Relaxed structures from a DFT study of a Si dangling bond (backed by three Si) near the interface of Al2O3 on Si(001)

They can include metastable forms and reference structures, such as a clean host or a free molecule. Learned potentials proposed many of the starting structures, and made any amorphous part.

A reaction's end (Al54H5O93Si104, charge +1), relaxed in r2SCAN:
256
Lattice="10.8885 0 0 0 10.8885 0 0.0498 0.3116 31.9149" pbc="T T T"
O 1.468 4.242 0.028
O 4.044 7.085 0.108
Si 8.377 2.574 0.547
Si 0.251 5.289 0.523
Si 5.117 5.913 0.53
Si 6.015 10.423 0.485
Si 7.747 8.753 0.629
Si 10.705 0.431 0.674
Si 2.576 3.182 0.686
Si 3.051 8.248 0.709
Si 6.879 1.326 1.838
Si 1.396 6.952 1.806
Si 6.819 6.964 1.833
Si 1.444 1.541 1.948
Si 9.582 4.153 1.872
Si 9.505 9.684 1.874
Si 4.118 4.33 1.978
Si 4.325 9.669 1.994
Si 5.528 2.827 3.146
Si 2.856 0.146 3.225
Si 8.221 5.579 3.156
Si 0.046 8.303 3.168
Si 8.221 0.123 3.342
Si 0.024 2.841 3.32
Si 2.722 5.648 3.308
Si 5.557 8.257 3.367
Si 6.874 4.201 4.537
Si 1.435 9.661 4.543
Si 4.172 1.524 4.594
Si 1.402 4.233 4.641
Si 9.574 6.942 4.558
Si 9.585 1.481 4.68
Si 4.124 6.944 4.67
Si 6.898 9.627 4.703
Si 5.511 5.543 5.944
Si 0.092 0.103 5.964
Si 5.507 0.143 5.984
Si 2.791 2.859 5.965
Si 8.212 2.874 5.972
Si 0.039 5.598 5.969
Si 2.765 8.324 5.974
Si 8.263 8.265 6.011
Si 1.434 1.481 7.328
Si 6.875 1.498 7.347
Si 4.159 4.206 7.325
Si 9.58 4.226 7.335
Si 1.422 6.948 7.336
Si 6.866 6.9 7.333
Si 9.634 9.635 7.344
Si 4.132 9.666 7.338
Si 2.776 0.122 8.706
Si 8.265 0.121 8.679
Si 0.055 2.842 8.68
Si 5.509 2.86 8.7
Si 2.802 5.574 8.673
Si 8.229 5.565 8.713
Si 0.078 8.287 8.725
Si 5.502 8.284 8.679
Si 4.148 1.487 10.033
Si 1.425 4.215 10.019
Si 6.896 9.641 10.021
Si 9.596 1.482 10.08
Si 6.877 4.207 10.075
Si 4.156 6.919 10.064
Si 9.585 6.935 10.071
Si 1.418 9.657 10.091
Si 5.558 0.147 11.347
Si 2.775 2.846 11.37
Si 8.204 2.815 11.45
Si 0.062 5.551 11.401
Si 5.561 5.591 11.441
Si 2.777 8.268 11.417
Si 8.23 8.294 11.438
Si 0.047 0.118 11.476
Si 4.248 9.629 12.646
Si 4.187 4.16 12.695
Si 6.853 1.444 12.836
Si 1.479 1.471 12.781
Si 9.577 4.194 12.762
Si 1.39 6.911 12.78
Si 6.95 6.915 12.858
Si 9.536 9.659 12.852
Si 2.845 5.52 13.998
Si 2.945 10.971 14.01
Si 5.572 8.381 14.101
Si 0.05 2.836 14.155
Si 5.474 2.831 14.154
Si 10.869 8.244 14.167
Si 8.312 5.527 14.253
Si 8.153 10.986 14.297
Si 4.145 6.984 15.253
Si 1.467 9.687 15.275
Si 1.471 4.242 15.389
Si 6.81 4.186 15.527
Si 4.122 1.463 15.552
Si 9.408 1.621 15.622
Si 9.566 6.95 15.718
Si 6.74 9.664 15.744
Si 0.573 0.771 16.032
Si 2.24 2.374 16.58
Si 5.63 5.864 16.64
Si 2.681 8.172 16.611
Si 0.505 5.849 16.762
Si 5.568 0.425 17.125
Si 7.881 2.762 17.093
O 1.573 7.059 17.128
Si 7.888 8.066 17.074
O 6.8 6.838 17.305
H 10.416 9.005 17.334
O 6.925 1.4 17.533
H 4.822 5.284 17.731
H 0.058 9.367 17.716
O 3.573 8.781 17.795
O 2.211 2.341 18.232
O 0.421 5.082 18.202
O 8.251 3.386 18.5
O 8.358 8.717 18.463
O 5.169 0.368 18.758
O 1.363 10.123 19.183
Al 1.619 0.913 19.327
Al 1.021 3.672 19.254
Al 6.989 0.895 19.45
Al 3.751 8.277 19.444
O 8.747 0.613 19.597
O 0.296 2.079 19.605
O 2.481 4.691 19.588
O 5.442 7.654 19.558
O 5.402 4.731 19.812
Al 1.147 6.088 19.766
O 7.911 5.642 19.873
Al 6.25 6.188 20.011
O 2.226 7.533 19.951
Al 8.594 9.641 19.968
O 10.675 7.242 20.089
Al 7.605 3.806 20.183
O 6.552 2.317 20.33
Al 0.827 8.837 20.325
O 6.868 10.191 20.386
O 2.881 1.041 20.544
Al 4.432 11.085 20.462
Al 9.812 1.613 20.609
Al 3.893 4.451 20.572
O 0.248 4.712 20.57
Al 9.113 6.655 20.721
O 4.26 9.387 20.725
O 10.14 9.649 20.799
Al 6.015 8.685 21.02
O 8.067 8.127 21.118
O 9.057 3.142 21.161
O 4.127 3.06 21.623
O 6.068 6.686 21.756
O 5.199 0.751 21.959
O 10.641 0.954 22.002
O 3.392 5.529 21.986
Al 2.815 1.936 22.083
Al 5.835 2.521 22.087
O 6.92 4.087 22.052
O 1.376 9.255 22.078
Al 10.44 4.449 22.157
O 9.08 5.703 22.242
O 1.519 3.148 22.349
Al 10.627 10.06 22.507
Al 4.635 6.493 22.751
O 6.208 9.153 22.774
O 7.358 1.687 22.903
Al 8.208 8.466 22.919
Al 6.662 10.945 22.918
Al 8.324 3.131 22.978
Al 2.172 4.667 22.974
O 0.718 5.627 23.052
Al 7.225 5.591 23.115
O 10 8.325 23.177
O 8.356 10.244 23.24
O 2.171 0.922 23.346
O 3.967 7.985 23.268
O 10.069 3.174 23.444
Al 2.421 8.813 23.395
Al 0.417 1.804 23.52
O 5.293 2.751 23.967
O 5.486 5.582 23.963
Al 10.903 7.012 23.954
O 7.65 7.16 23.968
O 10.73 10.867 24.221
O 7.95 4.357 24.312
Al 4.978 9.2 24.293
O 2.996 4.137 24.412
O 5.749 10.849 24.522
O 1.459 7.882 24.561
Al 4.752 4.226 24.711
O 3.21 9.797 24.709
Al 9.124 10.521 24.837
Al 2.168 0.476 25.103
Al 5.09 1.447 25.102
O 1.046 2.077 25.302
O 10.247 6.17 25.355
Al 8.868 5.072 25.601
O 3.461 1.607 25.714
Al 7.396 7.696 25.665
O 5.703 8.298 25.652
O 8.543 9.076 25.685
Al 2.312 3.193 25.859
O 8.566 0.643 26.187
Al 1.994 8.455 26.196
O 7.714 6.104 26.448
O 1.434 10.241 26.424
O 4.485 4.367 26.484
O 1.846 4.942 26.518
O 5.889 2.053 26.566
O 9.873 4.235 26.816
O 3.463 7.456 26.759
Al 0.281 5.754 26.914
Al 3.375 5.722 27.066
Al 7.362 1.395 27.186
O 0.795 7.534 27.173
Al 5.176 8.122 27.421
Al 8.23 9.771 27.361
O 2.727 2.921 27.744
Al 4.725 2.885 27.678
O 7.264 8.298 27.668
Al 0.411 10.874 27.741
Al 9.68 2.992 28.004
O 9.939 9.734 27.951
O 7.97 2.664 28.193
Al 7.618 6.598 28.177
O 7.052 10.902 28.209
O 10.622 1.53 28.34
O 5.659 6.563 28.272
O 4.682 9.441 28.38
O 9.444 6.891 28.528
Al 10.643 8.143 28.479
O 0.527 5.234 28.68
O 4.433 1.369 28.767
Al 2.704 1.552 28.944
Al 1.911 4.204 28.914
O 3.315 5.298 28.85
O 1.806 10.946 28.924
O 5.602 3.793 28.954
Al 5.456 10.768 29.116
O 7.966 5.236 29.303
Al 5.003 5.416 29.417
Al 7.281 3.652 29.541
Al 9.821 5.418 29.622
O 9.921 3.525 29.692
O 1.654 2.691 29.911
O 0.575 8.585 29.878
Al 10.855 2.075 30.183
Al 1.418 9.942 30.367
O 5.712 10.925 30.835
O 0.405 0.425 31.027
O 5.537 5.549 31.034
O 7.541 3.164 31.16
O 10.307 6.02 31.171
H 8.218 8.684 31.161
H 3.448 2.872 31.526
O 2.634 9.612 31.498
O 9.793 1.978 31.882

A reaction's end (Al54H5O93Si104, charge +1), relaxed in r2SCAN:
256
Lattice="10.8885 0 0 0 10.8885 0 0.0498 0.3116 31.9149" pbc="T T T"
O 1.465 4.257 0.01
O 4.043 7.095 0.102
Si 0.247 5.303 0.516
Si 5.114 5.923 0.531
Si 6.008 10.437 0.486
Si 8.372 2.582 0.551
Si 7.74 8.77 0.631
Si 10.699 0.438 0.686
Si 2.571 3.2 0.685
Si 3.051 8.257 0.707
Si 6.869 1.342 1.84
Si 1.389 6.968 1.801
Si 6.813 6.98 1.834
Si 1.438 1.559 1.948
Si 9.575 4.171 1.866
Si 9.495 9.698 1.884
Si 4.109 4.348 1.981
Si 4.316 9.686 1.992
Si 5.521 2.847 3.148
Si 2.849 0.166 3.225
Si 8.216 5.598 3.154
Si 0.041 8.32 3.169
Si 8.211 0.143 3.347
Si 0.016 2.864 3.316
Si 2.714 5.67 3.308
Si 5.549 8.277 3.366
Si 6.865 4.226 4.537
Si 1.425 9.684 4.544
Si 4.162 1.547 4.595
Si 1.39 4.257 4.639
Si 9.566 6.965 4.558
Si 9.573 1.51 4.678
Si 4.114 6.97 4.67
Si 6.886 9.65 4.704
Si 5.502 5.571 5.943
Si 0.081 0.136 5.959
Si 5.497 0.169 5.986
Si 2.779 2.886 5.962
Si 8.202 2.901 5.975
Si 0.029 5.623 5.969
Si 8.254 8.292 6.009
Si 2.756 8.351 5.977
Si 1.422 1.511 7.328
Si 6.858 1.531 7.349
Si 4.143 4.238 7.32
Si 9.567 4.257 7.337
Si 6.856 6.932 7.332
Si 1.406 6.978 7.335
Si 4.119 9.698 7.342
Si 9.617 9.678 7.336
Si 2.765 0.158 8.71
Si 8.246 0.156 8.682
Si 0.044 2.874 8.68
Si 5.487 2.895 8.695
Si 2.788 5.605 8.674
Si 8.218 5.6 8.713
Si 0.066 8.336 8.709
Si 5.493 8.317 8.678
Si 4.132 1.527 10.042
Si 1.416 4.243 10.024
Si 6.876 9.677 10.03
Si 9.582 1.517 10.079
Si 6.857 4.238 10.066
Si 4.146 6.952 10.06
Si 9.578 6.992 10.052
Si 1.406 9.688 10.09
Si 5.537 0.187 11.362
Si 2.756 2.87 11.391
Si 8.189 2.865 11.434
Si 0.06 5.623 11.368
Si 5.543 5.623 11.437
Si 2.775 8.307 11.416
Si 8.216 8.331 11.434
Si 0.038 0.152 11.469
Si 4.17 4.203 12.706
Si 9.552 4.299 12.703
Si 4.197 9.697 12.673
Si 1.411 1.533 12.804
Si 6.845 1.493 12.836
Si 1.396 6.949 12.778
Si 9.522 9.697 12.843
Si 6.908 6.974 12.852
Si 2.835 5.552 14.03
Si 10.849 2.95 14.058
Si 10.875 8.285 14.148
Si 5.542 8.436 14.109
Si 2.872 11.012 14.055
Si 5.465 2.874 14.162
Si 8.281 5.576 14.219
Si 8.16 0.157 14.283
Si 4.188 6.986 15.301
Si 1.443 9.679 15.339
Si 1.446 4.208 15.361
Si 9.508 1.665 15.535
Si 6.854 4.187 15.536
Si 4.12 1.487 15.561
Si 9.601 6.954 15.669
Si 6.78 9.688 15.73
Si 0.504 0.636 16.387
Si 2.187 2.319 16.562
Si 2.651 8.133 16.599
Si 0.498 5.807 16.746
Si 5.729 5.891 16.654
Si 7.996 8.102 17.031
Si 5.594 0.436 17.1
Si 7.963 2.723 17.065
O 1.562 7.015 17.16
O 6.892 6.891 17.297
O 6.963 1.381 17.538
H 0.212 0.4 17.839
H 4.937 5.35 17.776
O 3.352 8.829 17.907
O 2.185 2.386 18.242
O 0.398 5.058 18.206
O 8.55 8.742 18.406
O 8.299 3.338 18.499
H 2.056 9.611 18.575
O 5.165 0.365 18.738
Al 1.014 3.651 19.242
O 1.442 10.008 19.245
Al 1.591 0.94 19.255
Al 7.008 0.872 19.423
O 5.454 7.604 19.514
Al 3.773 8.181 19.481
O 8.769 0.597 19.629
O 2.469 4.683 19.594
O 0.306 2.065 19.678
O 5.385 4.687 19.826
Al 1.139 6.036 19.755
O 7.906 5.602 19.869
Al 8.64 9.624 19.941
Al 6.241 6.134 20.002
O 2.225 7.482 20.013
O 10.677 7.19 20.132
Al 7.629 3.764 20.163
O 6.573 2.287 20.324
O 6.889 10.132 20.305
Al 4.439 11.052 20.431
O 2.847 0.966 20.505
Al 0.815 8.696 20.46
Al 9.805 1.603 20.649
Al 3.876 4.409 20.574
O 0.236 4.678 20.572
Al 9.1 6.606 20.727
O 4.282 9.346 20.704
O 10.195 9.64 20.79
Al 6.048 8.652 20.993
O 8.093 8.105 21.099
O 9.059 3.13 21.183
O 4.105 2.992 21.592
O 6.059 6.686 21.732
O 5.222 0.709 21.923
O 10.626 0.93 22.036
Al 2.775 1.888 22.049
O 3.401 5.486 21.995
Al 5.832 2.492 22.068
O 6.912 4.064 22.053
O 1.378 9.222 22.122
Al 10.439 4.418 22.163
O 9.07 5.67 22.251
O 1.506 3.121 22.35
Al 10.611 10.047 22.538
Al 4.639 6.471 22.744
O 6.235 9.134 22.753
O 7.36 1.665 22.901
Al 8.207 8.442 22.912
Al 6.673 10.924 22.912
Al 8.316 3.113 22.99
Al 2.168 4.638 22.979
O 0.718 5.607 23.053
Al 7.227 5.561 23.124
O 10.003 8.294 23.168
O 8.382 10.225 23.221
O 2.163 0.892 23.342
O 3.977 7.966 23.265
Al 2.432 8.785 23.432
Al 0.413 1.788 23.543
O 10.063 3.154 23.462
O 5.286 2.727 23.95
O 5.488 5.559 23.954
Al 10.907 6.988 23.966
O 7.646 7.139 23.962
O 10.731 10.839 24.246
O 7.942 4.333 24.323
Al 4.987 9.182 24.288
O 2.996 4.111 24.411
O 5.755 10.831 24.507
O 1.462 7.857 24.584
Al 4.751 4.202 24.705
O 3.226 9.785 24.71
Al 9.116 10.509 24.842
Al 2.175 0.457 25.109
Al 5.091 1.428 25.095
O 1.052 2.057 25.306
O 10.241 6.152 25.36
Al 8.866 5.049 25.61
O 5.7 8.276 25.646
O 3.464 1.589 25.713
Al 7.391 7.674 25.664
O 8.527 9.064 25.675
Al 2.313 3.18 25.868
O 8.555 0.636 26.179
Al 1.989 8.431 26.224
O 7.708 6.083 26.445
O 1.443 10.22 26.43
O 4.481 4.349 26.478
O 1.844 4.934 26.505
O 5.888 2.041 26.558
O 9.874 4.214 26.817
O 3.462 7.438 26.765
Al 0.279 5.734 26.922
Al 3.372 5.702 27.069
Al 7.357 1.383 27.186
O 0.789 7.514 27.186
Al 5.174 8.105 27.421
Al 8.22 9.753 27.359
O 2.719 2.911 27.748
Al 4.722 2.869 27.677
O 7.258 8.278 27.66
Al 0.41 10.856 27.747
O 9.932 9.717 27.936
Al 9.677 2.974 28.01
O 7.964 2.65 28.194
Al 7.612 6.579 28.176
O 7.047 10.886 28.203
O 10.614 1.511 28.343
O 5.654 6.545 28.268
O 4.681 9.429 28.372
O 9.438 6.872 28.518
Al 10.631 8.129 28.485
O 0.527 5.217 28.681
O 4.428 1.355 28.758
Al 2.699 1.54 28.949
Al 1.909 4.191 28.942
O 3.311 5.283 28.852
O 1.801 10.935 28.927
O 5.596 3.781 28.953
Al 5.45 10.756 29.118
O 7.961 5.22 29.3
Al 4.999 5.404 29.423
Al 7.274 3.638 29.542
Al 9.815 5.403 29.623
O 9.918 3.514 29.692
O 1.648 2.673 29.918
O 0.558 8.589 29.878
Al 10.846 2.064 30.196
Al 1.406 9.939 30.376
O 5.709 10.929 30.831
O 0.395 0.419 31.035
O 5.534 5.552 31.035
O 7.538 3.158 31.159
O 10.304 6.027 31.16
H 8.213 8.706 31.161
H 3.448 2.894 31.524
O 2.639 9.613 31.485
O 9.789 1.982 31.884

A reaction's end (Al54H5O93Si104, charge +1), relaxed in r2SCAN:
256
Lattice="10.8885 0 0 0 10.8885 0 0.0498 0.3116 31.9149" pbc="T T T"
O 4.038 7.085 0.091
Si 8.364 2.566 0.547
Si 0.245 5.292 0.509
Si 5.108 5.914 0.525
Si 5.998 10.425 0.489
Si 7.731 8.76 0.627
Si 10.689 0.419 0.684
Si 2.567 3.192 0.675
Si 3.046 8.249 0.696
Si 6.858 1.332 1.838
Si 1.383 6.96 1.791
Si 6.805 6.969 1.828
Si 1.431 1.549 1.936
Si 9.571 4.158 1.856
Si 9.484 9.685 1.883
Si 4.101 4.34 1.975
Si 4.306 9.674 1.989
Si 5.509 2.837 3.143
Si 8.208 5.585 3.145
Si 2.838 0.156 3.219
Si 0.032 8.307 3.163
Si 8.199 0.132 3.343
Si 0.007 2.851 3.307
Si 2.704 5.66 3.3
Si 5.539 8.265 3.36
Si 6.855 4.216 4.529
Si 9.555 6.953 4.55
Si 1.413 9.675 4.536
Si 4.15 1.537 4.588
Si 1.378 4.247 4.63
Si 9.562 1.5 4.669
Si 4.102 6.959 4.662
Si 6.873 9.639 4.698
Si 5.489 5.561 5.934
Si 0.067 0.126 5.951
Si 5.483 0.158 5.978
Si 2.765 2.877 5.953
Si 8.19 2.891 5.965
Si 0.017 5.612 5.961
Si 2.744 8.34 5.967
Si 8.242 8.281 6
Si 1.407 1.502 7.318
Si 6.845 1.521 7.339
Si 4.128 4.229 7.31
Si 9.554 4.246 7.327
Si 6.842 6.922 7.322
Si 1.393 6.969 7.326
Si 4.106 9.686 7.332
Si 9.602 9.668 7.326
Si 2.749 0.145 8.696
Si 8.23 0.146 8.674
Si 0.029 2.865 8.672
Si 5.472 2.885 8.682
Si 2.774 5.596 8.666
Si 8.203 5.59 8.699
Si 0.051 8.328 8.697
Si 5.479 8.307 8.671
Si 4.115 1.515 10.023
Si 1.399 4.235 10.015
Si 9.56 6.985 10.035
Si 6.859 9.67 10.025
Si 9.565 1.507 10.069
Si 6.841 4.229 10.052
Si 4.13 6.944 10.053
Si 1.388 9.681 10.078
Si 5.512 0.179 11.353
Si 2.739 2.853 11.373
Si 8.167 2.853 11.421
Si 0.039 5.619 11.353
Si 5.529 5.612 11.425
Si 2.756 8.302 11.405
Si 8.204 8.322 11.423
Si 0.023 0.146 11.46
Si 4.157 4.178 12.682
Si 9.53 4.29 12.682
Si 4.169 9.696 12.667
Si 1.397 1.525 12.798
Si 6.819 1.484 12.825
Si 1.377 6.942 12.764
Si 6.893 6.968 12.837
Si 9.514 9.686 12.834
Si 10.836 2.954 14.038
Si 2.819 5.53 13.988
Si 10.877 8.289 14.148
Si 5.511 8.421 14.086
Si 2.841 11 14.065
Si 5.438 2.859 14.161
Si 8.263 5.564 14.2
Si 8.138 0.145 14.26
Si 1.431 4.215 15.341
Si 4.136 6.977 15.255
Si 1.425 9.681 15.38
Si 9.479 1.67 15.495
Si 6.806 4.209 15.523
Si 4.078 1.487 15.573
Si 9.59 6.94 15.638
Si 6.748 9.68 15.699
Si 0.455 0.638 16.396
Si 2.142 2.333 16.578
Si 5.666 5.906 16.647
Si 2.673 8.147 16.622
Si 0.512 5.835 16.725
Si 7.938 2.749 17.016
Si 7.961 8.074 16.966
Si 5.573 0.427 17.088
O 1.571 7.031 17.2
O 6.835 6.902 17.297
O 6.964 1.374 17.51
H 0.143 0.363 17.839
H 4.873 5.359 17.765
O 3.617 8.721 17.797
O 2.147 2.442 18.249
O 0.406 5.076 18.177
O 8.565 8.733 18.313
O 8.339 3.321 18.456
H 9.334 0.903 18.608
O 5.202 0.384 18.766
Al 1.613 0.941 19.268
Al 0.961 3.718 19.27
O 1.496 10.12 19.269
O 8.86 0.754 19.441
Al 6.978 0.858 19.375
Al 3.779 8.273 19.45
O 0.317 2.107 19.721
O 2.384 4.734 19.706
Al 1.152 6.163 19.688
O 5.481 7.627 19.663
O 5.355 4.761 19.828
O 7.959 5.535 19.885
O 10.701 7.342 20.032
O 2.271 7.548 20.01
Al 8.687 9.29 19.951
Al 6.312 6.142 20.103
Al 7.711 3.73 20.15
O 6.639 2.279 20.305
O 7.091 10.136 20.269
Al 4.373 0.284 20.443
Al 0.884 8.872 20.351
O 10.89 4.906 20.515
O 2.837 1.117 20.551
Al 3.868 4.474 20.605
Al 9.889 1.597 20.739
Al 9.326 6.362 20.707
O 4.304 9.462 20.662
O 10.153 9.739 20.782
Al 6.013 8.802 20.941
O 8.189 7.954 21.077
O 9.113 3.095 21.21
O 4.125 3.048 21.636
O 6.18 6.561 21.844
O 5.319 0.719 21.873
Al 2.668 2.071 22.046
O 3.462 5.562 22.027
O 10.616 0.917 22.135
Al 5.869 2.502 22.074
O 1.474 3.396 22.119
O 6.956 4.025 22.059
O 1.372 9.271 22.121
Al 10.589 4.378 22.21
O 9.13 5.592 22.325
Al 10.593 10.01 22.551
O 6.255 9.139 22.691
Al 4.724 6.484 22.797
O 7.436 1.654 22.91
Al 8.236 8.367 22.861
Al 6.731 10.93 22.903
Al 8.369 3.129 22.999
Al 2.225 4.745 22.985
Al 7.257 5.541 23.116
O 0.768 5.674 23.074
O 10.027 8.286 23.175
O 8.399 10.162 23.224
O 4.01 7.98 23.262
O 2.076 1.124 23.388
Al 2.45 8.792 23.398
O 10.128 3.128 23.522
Al 0.297 1.664 23.741
O 5.326 2.707 23.953
O 5.496 5.544 24.034
Al 0.038 7.007 23.995
O 7.669 7.127 23.974
O 7.96 4.31 24.341
Al 5.003 9.209 24.256
O 10.702 10.804 24.309
O 2.977 4.033 24.379
O 5.815 10.828 24.492
O 1.494 7.891 24.596
O 3.267 9.906 24.551
Al 4.74 4.164 24.704
Al 9.078 10.451 24.863
Al 2.232 0.468 25.119
Al 5.13 1.415 25.096
O 10.256 6.151 25.373
O 1.028 1.988 25.467
Al 8.872 5.053 25.613
O 5.695 8.294 25.634
O 3.5 1.599 25.723
Al 7.378 7.657 25.656
O 8.528 9.022 25.717
Al 2.313 3.166 25.9
O 8.544 0.605 26.184
Al 1.967 8.385 26.267
O 1.508 10.183 26.424
O 4.448 4.305 26.476
O 1.851 4.93 26.483
O 7.709 6.079 26.451
O 5.898 2.016 26.574
O 9.877 4.209 26.821
O 3.458 7.423 26.764
Al 0.283 5.702 26.929
Al 3.377 5.682 27.081
Al 7.364 1.36 27.203
O 0.777 7.482 27.211
Al 5.178 8.097 27.418
Al 8.22 9.726 27.389
Al 4.711 2.837 27.678
O 7.231 8.264 27.687
Al 0.428 10.855 27.712
O 2.708 2.901 27.776
O 9.952 9.705 27.929
Al 9.685 2.961 28.009
O 7.972 2.637 28.193
O 5.632 6.516 28.247
Al 7.603 6.563 28.18
O 7.053 10.867 28.227
O 10.609 1.491 28.344
O 4.672 9.418 28.365
O 9.424 6.864 28.535
Al 10.623 8.114 28.505
O 0.528 5.192 28.686
O 4.417 1.332 28.762
O 5.588 3.759 28.949
O 3.303 5.268 28.864
O 1.792 10.916 28.922
Al 2.69 1.521 28.966
Al 1.905 4.172 28.992
Al 5.443 10.737 29.124
O 7.951 5.201 29.297
Al 4.995 5.383 29.422
Al 7.268 3.618 29.537
Al 9.806 5.386 29.624
O 9.916 3.498 29.694
O 1.637 2.643 29.942
O 0.555 8.558 29.898
Al 10.829 2.036 30.196
Al 1.395 9.922 30.373
O 5.695 10.914 30.835
O 0.379 0.394 31.033
O 5.534 5.542 31.03
O 7.53 3.139 31.153
O 10.295 6.013 31.157
H 8.2 8.699 31.155
H 3.453 2.892 31.518
O 2.64 9.607 31.472
O 9.777 1.961 31.879
O 1.518 4.564 31.902
